Relaxed surfaces of Zr5Ge4 (Pnma)

Miller indices refer to the conventional cell with roughly a = 7.1 Å, b = 13.6 Å, c = 7.2 Å. A slab's termination, or an adsorbate's site, needn't be the most stable one. Unless it was free, the lattice is the bulk crystal's, which may come from another functional.

A (010) slab (16 Ge and 20 Zr atoms), relaxed in r2SCAN:
36
Lattice="7.0914 0 0 0 7.2114 0 0 0 27.5263" pbc="T T F"
Ge 1.329 0.024 7.539
Ge 4.875 3.582 7.539
Zr 6.108 1.243 8.44
Zr 2.562 2.362 8.44
Zr 0.041 4.927 8.461
Zr 3.586 5.89 8.461
Ge 3.936 0.887 10.271
Ge 0.39 2.718 10.271
Zr 4.825 3.623 10.401
Ge 2.204 4.573 10.382
Ge 5.75 6.244 10.382
Zr 1.279 7.194 10.401
Zr 6.051 1.251 12.074
Zr 2.505 2.355 12.074
Zr 0.068 4.881 12.427
Zr 3.614 5.936 12.427
Ge 1.369 0.233 13.224
Ge 4.914 3.373 13.224
Ge 2.177 3.839 14.302
Ge 5.723 6.979 14.302
Zr 3.478 1.276 15.099
Zr 7.023 2.33 15.099
Zr 4.586 4.857 15.453
Zr 1.04 5.961 15.453
Zr 5.812 0.017 17.125
Ge 1.342 0.968 17.145
Ge 4.888 2.638 17.145
Zr 2.266 3.588 17.125
Ge 6.702 4.493 17.256
Ge 3.156 6.324 17.256
Zr 3.505 1.322 19.065
Zr 7.051 2.284 19.065
Zr 4.529 4.849 19.087
Zr 0.983 5.968 19.087
Ge 2.216 3.629 19.987
Ge 5.762 7.188 19.987

A (101) slab (48 Ge and 60 Zr atoms), relaxed in r2SCAN:
108
Lattice="10.114 0 0 0 13.6308 0 0 0 30.7782" pbc="T T F"
Ge 1.619 3.408 7.681
Ge 7.782 3.408 8.634
Ge 5.183 3.408 8.658
Zr 9.895 1.734 8.842
Zr 9.895 5.081 8.842
Ge 5.645 7.542 8.935
Ge 5.645 12.905 8.935
Zr 3.259 1.472 8.955
Zr 3.259 5.343 8.955
Ge 1.13 7.46 9.029
Ge 1.13 12.986 9.029
Zr 8.349 7.894 9.116
Zr 8.349 12.553 9.116
Zr 0.833 10.223 9.345
Zr 5.922 10.223 9.338
Zr 6.511 1.568 10.249
Ge 1.554 3.408 10.21
Zr 6.511 5.247 10.249
Zr 3.366 8.471 10.187
Zr 3.366 11.975 10.187
Ge 8.409 10.223 10.482
Ge 8.857 0.622 11.219
Ge 8.857 6.193 11.219
Zr 4.07 3.408 11.305
Zr 9.129 3.408 11.325
Ge 4.139 0.541 11.53
Ge 4.139 6.275 11.53
Zr 0.072 8.46 11.843
Zr 0.072 11.986 11.843
Zr 6.696 8.164 11.921
Ge 2.151 10.223 11.921
Ge 4.793 10.223 11.886
Zr 6.696 12.283 11.921
Zr 1.511 1.363 12.109
Zr 1.511 5.452 12.109
Ge 6.657 3.408 12.487
Ge 8.451 10.223 13.125
Zr 3.459 8.156 13.674
Zr 3.459 12.29 13.674
Zr 8.369 1.346 13.841
Zr 4.925 1.68 13.813
Ge 0.172 3.408 13.806
Ge 2.796 3.408 13.772
Zr 4.925 5.136 13.813
Zr 8.369 5.47 13.841
Ge 0.814 7.375 14.188
Ge 0.814 13.071 14.188
Zr 0.939 10.223 14.438
Zr 5.951 10.223 14.427
Ge 6.213 7.371 14.56
Ge 6.213 13.075 14.56
Ge 6.69 3.408 15.187
Zr 8.544 8.48 15.241
Zr 8.544 11.966 15.241
Zr 1.57 1.665 15.537
Zr 1.57 5.15 15.537
Ge 3.424 10.223 15.591
Ge 3.901 0.556 16.218
Ge 3.901 6.259 16.218
Zr 9.175 3.408 16.34
Zr 4.163 3.408 16.351
Ge 9.3 0.56 16.59
Ge 9.3 6.255 16.59
Zr 1.745 8.161 16.937
Zr 1.745 12.285 16.937
Zr 5.189 8.495 16.965
Ge 7.318 10.223 17.006
Ge 9.942 10.223 16.972
Zr 5.189 11.951 16.965
Zr 6.655 1.341 17.104
Zr 6.655 5.475 17.104
Ge 1.663 3.408 17.653
Ge 3.457 10.223 18.291
Zr 8.603 8.178 18.67
Zr 8.603 12.268 18.67
Zr 3.418 1.348 18.857
Zr 10.042 1.644 18.936
Ge 5.321 3.408 18.892
Ge 7.963 3.408 18.857
Zr 10.042 5.171 18.936
Zr 3.418 5.467 18.857
Ge 5.975 7.356 19.248
Ge 5.975 13.09 19.248
Zr 0.985 10.223 19.453
Zr 6.044 10.223 19.473
Ge 1.257 7.438 19.559
Ge 1.257 13.009 19.559
Ge 1.705 3.408 20.296
Zr 3.603 8.384 20.529
Zr 3.603 12.063 20.529
Zr 6.748 1.655 20.591
Zr 6.748 5.16 20.591
Ge 8.56 10.223 20.568
Zr 4.192 3.408 21.44
Zr 9.28 3.408 21.433
Ge 8.984 0.645 21.749
Zr 1.765 1.078 21.662
Zr 1.765 5.737 21.662
Ge 8.984 6.17 21.749
Ge 4.469 0.726 21.843
Ge 4.469 6.089 21.843
Zr 6.855 8.288 21.824
Zr 6.855 12.158 21.824
Zr 0.219 8.549 21.936
Zr 0.219 11.897 21.936
Ge 2.332 10.223 22.144
Ge 4.931 10.223 22.12
Ge 8.495 10.223 23.097

A (021) slab (48 Ge and 60 Zr atoms), relaxed in r2SCAN:
108
Lattice="7.0914 0 0 0 19.8448 0 0 0 28.7897" pbc="T T F"
Ge 4.828 18.693 7.504
Ge 0.258 9.164 7.554
Ge 5.664 14.487 7.563
Zr 4.539 1.769 7.799
Zr 6.338 6.709 7.875
Zr 7.073 12.041 7.873
Ge 1.617 5.203 8.074
Zr 2.303 19.499 8.104
Zr 4.797 9.718 8.198
Zr 3.748 16.338 8.406
Ge 5.729 4.12 8.494
Ge 6.724 0.222 8.58
Zr 0.995 2.644 8.566
Zr 2.362 7.66 8.576
Zr 3.629 12.813 8.596
Ge 1.345 14.481 8.551
Ge 2.193 10.423 8.786
Zr 6.949 17.171 8.97
Ge 4.878 7.507 10.002
Ge 3.132 1.703 10.051
Zr 3.485 4.716 10.072
Ge 5.724 11.453 10.101
Zr 6.061 14.341 10.276
Zr 4.621 19.258 10.294
Ge 2.173 17.795 10.382
Zr 0.072 9.107 10.608
Zr 5.81 2.337 10.661
Zr 1.258 12.252 10.693
Zr 7.027 5.511 10.764
Zr 1.007 0.266 11.035
Zr 2.468 15.178 11.023
Ge 4.937 16.651 10.979
Ge 2.183 7.141 11.221
Zr 3.592 9.887 11.287
Ge 3.919 12.872 11.345
Ge 1.307 3.087 11.354
Ge 4.88 4.209 12.461
Zr 0.08 17.254 12.509
Ge 5.703 0.218 12.569
Ge 0.372 14.294 12.609
Zr 4.619 7.029 12.697
Ge 1.388 10.474 12.929
Zr 6.061 11.961 12.854
Zr 3.452 1.842 13.032
Zr 2.281 4.952 13.126
Zr 4.813 14.883 13.2
Zr 3.615 18.021 13.222
Ge 5.701 9.354 13.389
Zr 1.042 7.881 13.53
Zr 2.465 12.809 13.619
Ge 6.729 5.554 13.742
Ge 1.356 19.651 13.672
Zr 7.024 2.59 13.776
Ge 2.229 15.63 13.848
Ge 5.774 16.758 14.941
Ge 3.184 6.989 15.048
Zr 3.479 9.953 15.014
Ge 4.902 12.737 15.118
Zr 6.011 19.579 15.17
Zr 4.588 4.662 15.259
Ge 2.155 3.189 15.4
Zr 0.07 14.367 15.568
Zr 1.267 17.505 15.589
Zr 5.827 7.591 15.663
Zr 6.997 10.701 15.758
Zr 2.516 0.582 15.936
Ge 4.934 2.069 15.86
Zr 1.073 5.514 16.093
Ge 2.158 12.325 16.221
Ge 3.917 18.094 16.18
Ge 1.334 8.334 16.329
Zr 3.625 15.134 16.281
Ge 4.853 9.456 17.436
Ge 0.373 19.516 17.445
Zr 0.046 2.656 17.503
Ge 5.729 5.402 17.569
Zr 4.553 12.277 17.755
Ge 1.391 15.736 17.811
Zr 6.013 17.21 17.767
Zr 3.481 7.032 18.026
Zr 4.803 0.291 18.097
Zr 2.265 10.206 18.129
Zr 3.617 3.436 18.182
Ge 5.719 14.593 18.407
Zr 1.076 13.13 18.496
Zr 2.515 18.047 18.514
Ge 2.178 1.09 18.688
Zr 7.031 7.827 18.718
Ge 6.678 10.84 18.738
Ge 1.332 5.036 18.788
Zr 3.403 15.216 19.82
Ge 5.739 2.12 20.004
Zr 5.908 4.883 20.213
Zr 4.541 9.899 20.224
Ge 3.178 12.321 20.209
Ge 4.891 17.906 20.239
Zr 0.083 19.575 20.194
Ge 2.183 8.423 20.296
Zr 0.202 16.049 20.384
Zr 1.252 2.825 20.592
Ge 5.163 7.34 20.715
Zr 5.849 12.889 20.686
Zr 3.527 0.502 20.916
Zr 2.792 5.834 20.915
Zr 0.993 10.774 20.991
Ge 3.804 3.379 21.236
Ge 2.118 17.901 21.227
Ge 1.282 13.695 21.286

A (120) slab (48 Ge and 60 Zr atoms), relaxed in r2SCAN:
108
Lattice="7.2114 0 0 0 19.6711 0 0 0 29.2135" pbc="T T F"
Ge 2.726 17.33 7.336
Zr 2.437 14.562 7.801
Zr 1.363 19.534 7.775
Ge 3.178 1.71 7.862
Zr 7.199 16.781 7.982
Ge 1.113 6.845 8.175
Zr 1.365 3.787 8.442
Ge 6.749 10.72 8.54
Ge 3.478 12.137 8.506
Zr 5.821 13.658 8.556
Ge 4.603 16.176 8.667
Zr 3.604 6.155 8.762
Zr 2.087 9.341 8.945
Zr 4.733 19.165 8.878
Zr 6.091 8.19 9.106
Ge 6.988 1.576 9.183
Zr 4.834 3.187 9.232
Ge 6.359 5.474 9.196
Ge 0.783 14.944 9.888
Zr 1.213 12.168 10.102
Zr 2.355 17.147 10.145
Ge 0.179 18.688 10.177
Zr 3.601 14.272 10.571
Zr 2.328 1.25 10.681
Ge 2.641 4.378 10.686
Ge 3.911 8.269 10.666
Zr 4.863 11.075 10.712
Ge 0.189 9.634 11.013
Zr 1.285 6.787 11.168
Zr 5.89 16.558 11.221
Zr 0.029 3.631 11.264
Ge 6.175 13.563 11.285
Zr 4.879 5.759 11.599
Zr 5.959 0.761 11.683
Ge 3.849 18.814 11.657
Ge 4.439 3.002 11.933
Ge 2.76 12.324 12.368
Zr 2.396 9.56 12.553
Zr 1.229 14.569 12.64
Ge 3.361 16.175 12.684
Zr 7.192 11.685 13.014
Ge 1.011 1.788 13.104
Zr 5.945 8.526 13.12
Zr 1.284 18.46 13.09
Ge 6.966 5.705 13.246
Ge 3.363 7.047 13.449
Zr 2.334 4.242 13.642
Ge 4.612 10.987 13.659
Zr 4.87 14.007 13.717
Zr 3.591 1.105 13.779
Ge 6.967 16.297 14.069
Zr 4.841 17.897 14.133
Zr 5.994 3.194 14.15
Ge 6.375 0.465 14.402
Ge 0.836 9.761 14.811
Zr 1.218 7.032 15.063
Zr 2.37 12 15.08
Ge 0.244 13.6 15.144
Zr 3.62 9.121 15.434
Zr 2.341 15.89 15.496
Zr 4.878 5.983 15.572
Ge 2.599 18.91 15.555
Ge 3.848 3.179 15.764
Ge 0.245 4.521 15.967
Zr 1.266 1.699 16.093
Ge 6.2 8.437 16.109
Zr 5.928 11.437 16.123
Zr 0.02 18.212 16.2
Ge 3.851 13.722 16.53
Zr 5.982 15.328 16.573
Zr 4.816 0.666 16.661
Ge 4.451 17.573 16.846
Ge 2.772 7.223 17.281
Zr 1.253 9.464 17.53
Zr 2.332 4.467 17.614
Ge 3.362 11.083 17.556
Zr 7.183 6.594 17.949
Ge 1.036 16.334 17.929
Zr 5.927 3.439 18.046
Zr 1.322 13.338 17.993
Ge 7.023 0.592 18.201
Ge 3.3 1.957 18.547
Ge 4.57 5.848 18.527
Zr 4.884 8.976 18.532
Zr 2.349 18.822 18.501
Zr 3.61 15.625 18.642
Ge 7.032 11.209 19.036
Zr 4.856 12.75 19.068
Zr 5.998 17.729 19.112
Ge 6.428 14.952 19.326
Ge 0.853 4.751 20.018
Zr 2.378 7.039 19.981
Ge 0.223 8.65 20.03
Zr 1.12 2.036 20.107
Zr 5.125 0.885 20.268
Zr 2.479 10.732 20.336
Zr 3.607 4.07 20.451
Ge 2.608 13.721 20.546
Zr 1.391 16.239 20.658
Ge 3.734 17.76 20.707
Ge 0.462 19.177 20.674
Zr 5.846 6.439 20.771
Ge 6.098 3.381 21.038
Zr 0.013 13.116 21.232
Ge 4.033 8.516 21.351
Zr 5.848 10.363 21.439
Zr 4.774 15.335 21.413
Ge 4.485 12.567 21.878
